Relaxed surfaces of W4Ta8AsS23 (Cm)

Miller indices refer to the conventional cell with roughly a = 11.4 Å, b = 19.8 Å, c = 6.7 Å, beta = 106.8°. A slab's termination, or an adsorbate's site, needn't be the most stable one. Unless it was free, the lattice is the bulk crystal's, which may come from another functional.

A (001) slab (2 As, 46 S, 16 Ta and 8 W atoms), relaxed in r2SCAN with the first 36 atoms held:
72
Lattice="11.409 0 0 -5.6909 9.8884 0 0 0 24.5959" pbc="T T F"
As 4.745 8.206 6.167
S 4.743 1.57 6.427
S 10.478 1.591 6.405
S 7.581 3.175 6.423
S 1.918 3.317 6.368
S -1.005 4.894 6.427
S 4.711 4.949 6.396
S 7.523 6.528 6.378
S 1.94 6.551 6.396
S -1.03 8.155 6.423
S 1.905 9.776 6.378
S -3.847 9.875 6.405
W 5.663 6.572 7.946
W 2.871 8.186 7.946
W 5.67 9.805 7.943
Ta 8.597 1.466 7.952
Ta 2.783 1.685 7.954
Ta 0.072 3.253 7.954
Ta 5.624 3.318 7.96
W 2.85 4.929 7.952
Ta 8.448 4.897 7.952
Ta 0.071 6.53 7.96
Ta -3.018 8.182 7.952
Ta 0.03 9.764 7.952
S 4.74 8.197 9.447
S 4.74 1.563 9.48
S 10.478 1.591 9.493
S 7.58 3.172 9.483
S 1.919 3.319 9.54
S -1.01 4.888 9.48
S 4.701 4.958 9.5
S 1.952 6.548 9.5
S 7.527 6.523 9.521
S -1.031 8.152 9.483
S 1.899 9.777 9.521
S -3.848 9.875 9.493
As 3.802 6.575 12.537
S 0.974 1.685 12.702
S 3.77 3.309 12.73
S 0.988 4.918 12.73
S 6.588 4.891 12.714
S 0.953 8.15 12.714
S 6.625 8.247 12.742
S 3.843 9.856 12.742
S 6.64 1.543 12.764
S 9.46 3.261 12.771
S -1.974 6.524 12.764
S -1.892 9.826 12.771
Ta 1.84 0.058 14.291
Ta -0.867 1.624 14.291
Ta 4.679 1.69 14.297
W 1.905 3.294 14.279
Ta 7.505 3.264 14.291
Ta -0.869 4.898 14.297
W 4.724 4.932 14.269
Ta 7.452 6.55 14.288
W 1.919 6.555 14.269
Ta -0.915 8.133 14.291
W 4.733 8.184 14.27
Ta 1.96 9.726 14.288
S 6.638 1.542 15.822
S 3.761 3.327 15.838
S 9.456 3.258 15.822
S 1.008 4.919 15.838
S -1.974 6.522 15.822
S 3.796 6.565 15.784
S 6.615 8.242 15.829
S -1.893 9.821 15.822
S 3.844 9.844 15.829
S 0.98 1.694 15.875
S 6.576 4.894 15.857
S 0.962 8.141 15.857

A (001) slab with H added as an adsorbate (2 As, 1 H, 46 S, 16 Ta and 8 W atoms), relaxed in r2SCAN with the first 36 atoms held:
73
Lattice="11.409 0 0 -5.6909 9.8884 0 0 0 24.5959" pbc="T T F"
S 0.978 1.69 6.204
S 3.759 3.325 6.239
S 1.007 4.916 6.239
S 6.577 4.892 6.221
S 0.96 8.141 6.221
S 6.636 1.54 6.256
S 9.455 3.256 6.258
S -1.975 6.52 6.256
S 3.796 6.564 6.292
S 6.614 8.241 6.25
S -1.894 9.819 6.258
S 3.843 9.843 6.25
Ta 1.839 0.057 7.79
Ta -0.868 1.622 7.79
Ta 4.677 1.69 7.782
W 1.904 3.292 7.798
Ta 7.504 3.262 7.788
Ta -0.868 4.896 7.782
W 4.723 4.931 7.807
Ta 7.451 6.549 7.79
W 1.918 6.553 7.807
Ta -0.916 8.131 7.788
W 4.732 8.183 7.809
Ta 1.96 9.724 7.79
S 6.637 1.54 9.315
S 3.767 3.311 9.347
S 9.458 3.261 9.309
S 0.991 4.916 9.347
S -1.976 6.521 9.315
S 6.624 8.245 9.338
S -1.891 9.824 9.309
S 3.842 9.853 9.338
S 0.973 1.682 9.379
S 6.587 4.89 9.362
S 0.953 8.148 9.362
As 3.801 6.573 9.54
S 1.911 3.305 12.517
S 4.69 4.923 12.542
S 1.927 6.521 12.542
S 7.524 6.517 12.539
S 1.895 9.772 12.539
S 4.732 1.555 12.582
S 10.456 1.59 12.561
S 7.572 3.162 12.567
S -1.012 4.877 12.582
S -1.036 8.14 12.567
S -3.837 9.856 12.561
S 4.735 8.187 12.685
W 0.008 0.014 14.119
Ta 8.577 1.477 14.105
Ta 2.767 1.677 14.105
Ta 0.073 3.235 14.105
Ta 5.619 3.31 14.1
W 2.841 4.913 14.104
Ta 8.44 4.869 14.1
Ta 0.066 6.521 14.1
W 5.686 6.47 14.112
Ta -2.998 8.17 14.105
W 2.771 8.156 14.112
Ta 0.01 9.744 14.1
S 4.735 1.556 15.625
S 7.572 3.162 15.644
S -1.013 4.88 15.625
S -1.036 8.14 15.644
S 10.461 1.599 15.665
S 1.913 3.307 15.698
S 4.698 4.91 15.678
S 1.912 6.521 15.678
S 7.526 6.508 15.678
As 4.735 8.189 15.663
S 1.886 9.769 15.678
S -3.832 9.864 15.665
H 4.718 8.158 17.16

A (001) slab with H added as an adsorbate (2 As, 1 H, 46 S, 16 Ta and 8 W atoms), relaxed in r2SCAN with the first 36 atoms held:
73
Lattice="11.409 0 0 -5.6909 9.8884 0 0 0 24.5959" pbc="T T F"
S 0.978 1.69 6.204
S 3.759 3.325 6.239
S 1.007 4.916 6.239
S 6.577 4.892 6.221
S 0.96 8.141 6.221
S 6.636 1.54 6.256
S 9.455 3.256 6.258
S -1.975 6.52 6.256
S 3.796 6.564 6.292
S 6.614 8.241 6.25
S -1.894 9.819 6.258
S 3.843 9.843 6.25
Ta 1.839 0.057 7.79
Ta -0.868 1.622 7.79
Ta 4.677 1.69 7.782
W 1.904 3.292 7.798
Ta 7.504 3.262 7.788
Ta -0.868 4.896 7.782
W 4.723 4.931 7.807
Ta 7.451 6.549 7.79
W 1.918 6.553 7.807
Ta -0.916 8.131 7.788
W 4.732 8.183 7.809
Ta 1.96 9.724 7.79
S 6.637 1.54 9.315
S 3.767 3.311 9.347
S 9.458 3.261 9.309
S 0.991 4.916 9.347
S -1.976 6.521 9.315
S 6.624 8.245 9.338
S -1.891 9.824 9.309
S 3.842 9.853 9.338
S 0.973 1.682 9.379
S 6.587 4.89 9.362
S 0.953 8.148 9.362
As 3.801 6.573 9.54
S 1.921 3.322 12.532
S 4.744 1.572 12.595
S 10.483 1.578 12.624
S 7.599 3.183 12.595
S -1.004 4.896 12.595
S 4.709 4.971 12.573
S 1.959 6.561 12.573
S 7.524 6.553 12.572
S -1.031 8.174 12.595
S 1.927 9.79 12.572
S -3.862 9.873 12.624
S 4.754 8.221 12.703
Ta 2.788 1.711 14.128
Ta 0.093 3.27 14.128
Ta 5.631 3.33 14.108
W 2.854 4.935 14.12
Ta 8.451 4.911 14.121
Ta 0.077 6.542 14.108
Ta 0.041 9.774 14.121
Ta 8.583 1.497 14.15
W 5.68 6.548 14.154
Ta -2.984 8.186 14.15
W 2.842 8.189 14.154
W 5.699 9.855 14.221
S 4.759 1.585 15.643
S -1 4.915 15.643
S 1.926 0.017 15.701
S -0.946 1.677 15.701
S 7.579 3.204 15.663
S 1.928 3.334 15.721
S 4.71 4.925 15.689
S 1.92 6.539 15.689
S 7.535 6.537 15.715
S -1.004 8.167 15.663
S 1.907 9.791 15.715
As 4.62 7.99 16.004
H 5.433 9.394 15.971
